Relaxed structures: Pmn21 Ag3PS4(100) on P42/nmc ZrO2(101)

1 cell of Ag3PS4(100) on 2 of ZrO2(101), with [001] along [10-1]; the film is strained by +4.9% and −2.5% in the plane and −1.8% along its normal. The learned potential PET-MAD placed the film on the substrate, for up to three pairs of terminations. DFT then relaxed up to 6 Å on each side of the interface, with the rest of the substrate held and the rest of the film rigid, and the same atoms of each slab alone.

The interface (18 Ag, 56 O, 6 P, 24 S and 28 Zr atoms), relaxed in r2SCAN+rVV10:
132
Lattice="0 6.3232 0 -7.1917 0 0 0 0 56" pbc="T T F"
O -5.413 5.756 6.522
O -1.818 5.756 6.522
O -7.19 2.259 6.737
O -3.594 2.259 6.737
Zr -5.399 1.315 7.351
Zr -1.803 1.315 7.351
Zr -7.173 4.576 7.468
Zr -3.577 4.576 7.468
O -5.387 3.701 8.04
O -1.791 3.701 8.04
O -3.604 0.112 8.299
O -0.009 0.112 8.299
O -5.399 1.537 9.436
O -1.803 1.537 9.436
O -7.187 4.298 9.703
O -3.591 4.298 9.703
Zr -5.392 3.415 10.296
Zr -1.796 3.415 10.296
Zr -7.19 0.289 10.35
Zr -3.594 0.289 10.35
O -5.393 5.743 10.922
O -1.797 5.743 10.922
O -3.597 2.171 11.202
O -0.001 2.171 11.202
O -5.394 3.611 12.386
O -1.798 3.611 12.386
O -3.596 0.022 12.68
O 0 0.022 12.68
Zr -3.596 2.328 13.272
Zr 0 2.328 13.272
Zr -5.394 5.489 13.272
Zr -1.798 5.489 13.272
O -5.394 1.471 13.864
O -1.798 1.471 13.864
O -3.596 4.206 14.159
O 0 4.206 14.159
O -5.394 5.655 15.343
O -1.798 5.655 15.343
O -3.596 2.067 15.638
O 0 2.067 15.638
Zr -5.394 1.211 16.23
Zr -1.798 1.211 16.23
Zr -3.596 4.372 16.23
Zr 0 4.372 16.23
O -5.394 3.516 16.822
O -1.798 3.516 16.822
O -3.596 6.251 17.117
O 0 6.251 17.117
O -5.394 1.377 18.301
O -1.798 1.377 18.301
O -3.596 4.112 18.596
O 0 4.112 18.596
Zr -3.596 0.094 19.188
Zr 0 0.094 19.188
Zr -5.394 3.256 19.188
Zr -1.798 3.256 19.188
O -5.394 5.561 19.78
O -1.798 5.561 19.78
O -3.596 1.973 20.075
O 0 1.973 20.075
O -5.369 3.406 21.267
O -1.812 3.425 21.252
O -7.186 6.153 21.549
O -3.611 6.17 21.546
Zr -3.594 2.169 22.15
Zr -5.391 5.288 22.087
Zr -0.045 2.12 22.157
Zr -1.803 5.315 22.179
O -1.82 1.265 22.7
O -5.417 1.295 22.794
O -0.043 3.988 23.024
O -3.527 4.062 23.042
O -5.409 5.403 24.121
O -1.71 5.548 24.248
O -3.606 1.9 24.423
O -0.063 1.809 24.546
Zr -5.417 0.955 24.981
Zr -7.173 4.173 25.08
Zr -3.625 4.253 25.103
Zr -1.942 1.061 25.163
O -5.378 3.267 25.729
O -1.825 3.359 25.662
O -3.684 6.147 25.903
O -6.924 5.964 26.058
S -1.716 1.536 27.884
Ag -6.541 0.316 28.066
S -2.78 4.756 28.805
P -2.826 0.439 29.199
S -4.75 1.286 29.315
Ag -4.905 3.905 29.704
Ag -6.551 0.211 30.877
S -1.903 0.877 31.013
Ag -2.279 3.434 31.056
S -6.875 4.038 31.237
P -5.837 3.452 32.942
S -3.949 4.301 32.891
Ag -3.381 0.557 33.009
S -5.75 1.406 32.98
Ag -2.261 3.337 34.51
S -6.923 4.049 34.602
S -1.877 0.897 35.011
Ag -6.533 0.176 35.092
P -2.973 0.296 36.657
S -4.823 1.195 36.656
Ag -5.458 3.801 36.66
S -3.069 4.572 36.658
Ag -6.531 0.18 38.222
S -1.876 0.895 38.305
S -6.924 4.051 38.717
Ag -2.264 3.331 38.804
Ag -3.324 0.642 40.368
S -5.745 1.414 40.369
P -5.83 3.464 40.37
S -3.972 4.37 40.367
Ag -2.261 3.337 41.932
S -6.923 4.049 42.024
S -1.877 0.897 42.432
Ag -6.533 0.176 42.514
P -2.973 0.296 44.079
S -4.823 1.195 44.078
Ag -5.458 3.801 44.081
S -3.069 4.572 44.08
S -1.898 0.881 45.761
Ag -6.468 0.323 45.886
S -6.876 4.12 46.141
Ag -2.222 3.344 46.153
Ag -3.885 0.718 47.222
S -3.993 4.447 47.737
P -5.919 3.607 47.924
S -5.941 1.587 48.193
Ag -1.903 4.182 48.857
S -6.827 4.528 49.484

The strained slab of Pmn21 Ag3PS4(100) alone (18 Ag, 6 P and 24 S atoms), relaxed in r2SCAN+rVV10:
48
Lattice="0 6.3232 0 -7.1917 0 0 0 0 35.84" pbc="T T F"
S -1.995 1.351 6.954
Ag -6.923 0.943 7.589
S -2.831 4.705 8.23
P -2.886 0.404 8.5
S -4.831 1.211 8.722
Ag -4.868 3.752 9.194
Ag -6.615 0.187 10.335
S -1.921 0.93 10.288
Ag -2.285 3.464 10.523
S -6.879 4.024 10.661
Ag -3.296 0.622 12.347
S -3.96 4.34 12.327
S -5.705 1.404 12.389
P -5.832 3.45 12.36
Ag -2.266 3.332 13.916
S -6.928 4.044 14.009
S -1.882 0.893 14.416
Ag -6.538 0.172 14.498
P -2.978 0.291 16.063
S -4.829 1.19 16.062
Ag -5.463 3.797 16.066
S -3.074 4.567 16.064
Ag -6.536 0.175 17.628
S -1.881 0.891 17.711
S -6.929 4.046 18.123
Ag -2.269 3.326 18.21
Ag -3.329 0.637 19.774
S -5.75 1.41 19.775
P -5.836 3.46 19.776
S -3.977 4.365 19.773
Ag -2.266 3.332 21.338
S -6.928 4.044 21.431
S -1.882 0.893 21.838
Ag -6.538 0.172 21.919
P -2.978 0.291 23.485
S -4.829 1.19 23.484
Ag -5.463 3.797 23.487
S -3.074 4.567 23.486
S -1.903 0.876 25.167
Ag -6.474 0.318 25.292
S -6.881 4.116 25.547
Ag -2.228 3.34 25.559
Ag -3.891 0.714 26.628
S -3.998 4.443 27.143
P -5.924 3.603 27.33
S -5.946 1.583 27.599
Ag -1.908 4.178 28.263
S -6.832 4.523 28.89
